Relaxed crystal structures

Li2CaHfF8 (I-4), relaxed in PBE:
{"group": "I-4", "cell": {"a": 5.169, "c": 10.636}, "sites": [["Li", "2a", 0, 0, 0], ["Li", "2c", 0, 0.5, 0.25], ["Ca", "2b", 0, 0, 0.5], ["Hf", "2d", 0, 0.5, 0.75], ["F", "8g", 0.1477, 0.2895, 0.9114], ["F", "8g", 0.1871, 0.7862, 0.3196]]}

LiSbF6 (P312), relaxed in PBE:
{"group": "P312", "cell": {"a": 5.08, "c": 4.785}, "sites": [["Sb", "1a", 0, 0, 0], ["Li", "1d", "1/3", "2/3", 0.5], ["F", "6l", 0.2987, -0.0163, 0.2352]]}
